Relaxed surfaces of La11Rh4In9 (Cmmm)

Miller indices refer to the conventional cell with roughly a = 15.2 Å, b = 22.6 Å, c = 3.9 Å. A slab's termination, or an adsorbate's site, needn't be the most stable one. Unless it was free, the lattice is the bulk crystal's, which may come from another functional.

A (110) slab (18 In, 22 La and 8 Rh atoms), relaxed in r2SCAN:
48
Lattice="3.9085 0 0 0 27.164 0 0 0 28.2235" pbc="T T F"
La 0 26.799 7.915
La 0 8.279 8.759
La 0 21.758 8.797
In 1.954 24.469 8.893
In 1.954 11.055 8.974
In 1.954 5.792 9.846
La 0 3.1 9.85
La 0 16.593 10.012
In 1.954 19.286 9.955
In 1.954 0.003 10.505
In 1.954 13.6 10.531
Rh 1.954 8.61 10.689
Rh 1.954 22.173 10.69
La 0 10.958 11.778
La 0 24.496 11.771
In 1.954 4.104 12.37
La 0 7.021 12.513
In 1.954 17.681 12.506
La 0 20.563 12.578
La 0 1.066 12.991
La 0 14.624 13.109
Rh 1.954 26.205 13.399
Rh 1.954 12.612 13.559
In 1.954 9.347 14.112
In 1.954 22.929 14.112
Rh 1.954 6.082 14.665
Rh 1.954 19.652 14.824
La 0 4.069 15.114
La 0 17.628 15.233
La 0 25.294 15.645
In 1.954 1.012 15.717
La 0 11.672 15.71
In 1.954 14.59 15.854
La 0 7.735 16.445
La 0 21.362 16.452
Rh 1.954 10.084 17.535
Rh 1.954 23.684 17.534
In 1.954 5.093 17.693
In 1.954 18.691 17.718
La 0 2.1 18.212
In 1.954 26.572 18.269
In 1.954 12.901 18.378
La 0 15.594 18.373
In 1.954 7.638 19.25
In 1.954 21.388 19.33
La 0 24.1 19.426
La 0 10.414 19.465
La 0 19.059 20.308

A (110) slab (9 In, 11 La and 4 Rh atoms), relaxed in r2SCAN with the first 10 atoms held:
24
Lattice="3.9085 0 0 0 13.582 0 0 0 27.2405" pbc="T T F"
La 0 10.925 11.767
In 1.954 4.121 12.411
La 0 7.018 12.544
La 0 1.073 13.073
Rh 1.954 12.64 13.431
In 1.954 9.347 14.112
Rh 1.954 6.054 14.792
La 0 4.038 15.15
La 0 11.676 15.68
In 1.954 0.99 15.812
La 0 13.3 7.96
La 0 8.254 8.753
In 1.954 10.958 8.897
La 0 3.121 9.89
In 1.954 5.798 9.9
In 1.954 0.042 10.561
Rh 1.954 8.652 10.665
La 0 7.725 16.466
Rh 1.954 10.113 17.507
In 1.954 5.093 17.731
La 0 2.095 18.277
In 1.954 12.953 18.332
In 1.954 7.677 19.262
La 0 10.457 19.434

A (010) slab (9 In, 11 La and 4 Rh atoms), relaxed in r2SCAN:
24
Lattice="3.9085 0 0 0 15.1688 0 0 0 30.9022" pbc="T T F"
La 0 0 8.237
In 1.954 1.538 10.262
In 1.954 13.631 10.262
La 0 3.864 11.614
La 0 11.305 11.614
La 0 0 12.671
Rh 1.954 2.488 13.01
Rh 1.954 12.68 13.01
In 1.954 5.262 13.946
In 1.954 9.907 13.946
In 1.954 0 15.451
La 0 2.812 15.451
La 0 7.584 15.451
La 0 12.357 15.451
In 1.954 5.262 16.956
In 1.954 9.907 16.956
Rh 1.954 2.488 17.892
Rh 1.954 12.68 17.892
La 0 0 18.231
La 0 3.864 19.289
La 0 11.305 19.289
In 1.954 1.538 20.641
In 1.954 13.631 20.641
La 0 0 22.665

A (120) slab (27 In, 33 La and 12 Rh atoms), relaxed in r2SCAN with the first 26 atoms held:
72
Lattice="3.9085 0 0 0 37.791 0 0 0 29.222" pbc="T T F"
La 0 7.763 12.342
La 0 17.221 12.357
In 1.954 24.06 12.69
La 0 21.164 12.926
La 0 27.152 13.007
Rh 1.954 5.562 13.41
In 1.954 10.45 13.432
La 0 13.544 13.823
La 0 32.494 13.783
In 1.954 29.761 13.993
Rh 1.954 15.564 14.156
In 1.954 2.758 14.478
La 0 0 14.611
In 1.954 18.896 14.611
In 1.954 35.033 14.745
Rh 1.954 22.227 15.066
In 1.954 8.03 15.229
La 0 5.297 15.439
La 0 24.247 15.399
In 1.954 27.342 15.79
Rh 1.954 32.23 15.812
La 0 10.639 16.215
La 0 16.627 16.296
In 1.954 13.731 16.532
La 0 20.57 16.865
La 0 30.028 16.88
La 0 32.96 8.124
In 1.954 11.379 8.188
La 0 8.395 8.513
La 0 14.305 8.599
Rh 1.954 31.213 8.955
In 1.954 35.774 8.971
La 0 1.083 9.153
La 0 19.63 9.177
In 1.954 16.893 9.438
Rh 1.954 2.795 9.93
La 0 24.817 10.003
In 1.954 27.596 10.001
In 1.954 5.941 10.116
In 1.954 22.152 10.243
Rh 1.954 9.279 10.261
La 0 30.231 10.777
La 0 11.424 10.904
In 1.954 33.17 10.869
Rh 1.954 19.349 11.073
In 1.954 14.521 11.303
La 0 3.789 11.847
La 0 35.721 11.814
In 1.954 0.849 11.935
In 1.954 36.942 17.287
La 0 2.07 17.408
La 0 34.002 17.375
In 1.954 23.27 17.92
Rh 1.954 18.442 18.149
La 0 26.367 18.318
In 1.954 4.621 18.353
La 0 7.56 18.445
In 1.954 15.639 18.979
Rh 1.954 28.512 18.961
In 1.954 31.85 19.106
In 1.954 10.195 19.221
La 0 12.974 19.22
Rh 1.954 34.996 19.292
In 1.954 20.898 19.784
La 0 18.161 20.045
La 0 36.708 20.069
In 1.954 2.017 20.251
Rh 1.954 6.578 20.267
La 0 23.486 20.623
La 0 29.396 20.709
In 1.954 26.412 21.034
La 0 4.831 21.098

A (130) slab (18 In, 22 La and 8 Rh atoms), relaxed in r2SCAN with the first 15 atoms held:
48
Lattice="3.9085 0 0 0 25.3901 0 0 0 28.9953" pbc="T T F"
La 0 13.468 12.822
La 0 5.065 12.944
In 1.954 7.791 13.224
La 0 21.126 13.297
Rh 1.954 15.396 13.51
In 1.954 24.017 13.581
La 0 1.613 14.444
In 1.954 18.593 14.551
La 0 10.183 14.659
In 1.954 13.17 15.522
Rh 1.954 21.791 15.592
La 0 16.061 15.805
In 1.954 4.006 15.878
La 0 6.731 16.158
La 0 23.718 16.28
In 1.954 7.294 7.991
La 0 24.242 8.293
In 1.954 1.485 8.741
La 0 4.408 9.092
La 0 11.714 9.228
In 1.954 17.495 9.22
Rh 1.954 9.884 9.254
La 0 20.25 9.369
In 1.954 14.778 10.42
La 0 8.113 10.497
In 1.954 22.65 10.723
Rh 1.954 5.643 10.834
La 0 25.385 11.205
Rh 1.954 19.75 11.285
In 1.954 2.784 11.501
In 1.954 10.632 11.914
La 0 17.292 12.016
La 0 19.882 17.073
In 1.954 1.237 17.168
In 1.954 9.09 17.506
Rh 1.954 17.45 17.804
La 0 11.845 17.899
Rh 1.954 6.202 18.224
In 1.954 14.565 18.376
In 1.954 22.372 18.644
La 0 3.73 18.748
La 0 16.949 19.735
Rh 1.954 1.752 19.844
La 0 25.344 19.755
La 0 7.578 19.858
In 1.954 19.693 19.885
In 1.954 10.357 20.347
La 0 12.99 20.794
